Relaxed structures: Fm-3m ZrO2(111) on P-3m1 PtS2(0001)

1 cell of ZrO2(111) on 1 of PtS2(0001), with [01-1] along [11-20]; the film is strained by −1.0% and −1.0% in the plane and +1.3% along its normal. The learned potential PET-MAD placed the film on the substrate, for up to three pairs of terminations. DFT then relaxed up to 6 Å on each side of the interface, with the rest of the substrate held and the rest of the film rigid, and the same atoms of each slab alone.

The interface (14 O, 5 Pt, 10 S and 7 Zr atoms), relaxed in r2SCAN+rVV10:
36
Lattice="3.5561 0 0 -1.7781 3.0797 0 0 0 57.6" pbc="T T F"
S 1.774 1.02 6.613
Pt 1.774 3.072 7.85
S -0.004 2.048 9.063
S 1.778 1.027 11.696
Pt 0 0 12.922
S 0 2.053 14.147
S 1.778 1.027 16.79
Pt 0 0 18.015
S 0 2.053 19.24
S 1.778 1.027 21.883
Pt 0 0 23.109
S 0 2.053 24.334
S 1.784 1.026 27.003
Pt -1.772 3.079 28.23
S 0.006 2.052 29.437
O 1.783 1.023 31.66
Zr 0.006 2.05 32.44
O -1.773 3.076 33.194
O 0.006 2.05 34.615
Zr -1.772 3.076 35.369
O 1.784 1.023 36.121
O -1.772 3.076 37.595
Zr 1.784 1.023 38.345
O 0.006 2.049 39.095
O 1.784 1.023 40.565
Zr 0.006 2.049 41.316
O -1.772 3.076 42.065
O 0.006 2.05 43.535
Zr -1.772 3.076 44.286
O 1.784 1.023 45.036
O -1.771 3.075 46.504
Zr 1.784 1.018 47.249
O 0.008 2.049 48.008
O 1.787 1.022 49.422
Zr 0.012 2.044 50.177
O -1.771 3.078 50.993

The strained slab of Fm-3m ZrO2(111) alone (14 O and 7 Zr atoms), relaxed in r2SCAN+rVV10:
21
Lattice="3.5561 0 0 -1.7781 3.0797 0 0 0 33.6" pbc="T T F"
O 1.787 1.021 7.124
Zr 0.008 2.046 7.931
O -1.769 3.074 8.683
O 0.008 2.048 10.096
Zr -1.77 3.074 10.853
O 1.786 1.021 11.603
O -1.77 3.076 13.079
Zr 1.786 1.023 13.829
O 0.008 2.049 14.579
O 1.786 1.023 16.049
Zr 0.008 2.049 16.799
O -1.77 3.076 17.549
O 0.008 2.049 19.019
Zr -1.77 3.076 19.77
O 1.786 1.023 20.519
O -1.769 3.075 21.987
Zr 1.785 1.018 22.733
O 0.01 2.049 23.492
O 1.789 1.022 24.906
Zr 0.014 2.043 25.661
O -1.769 3.077 26.477
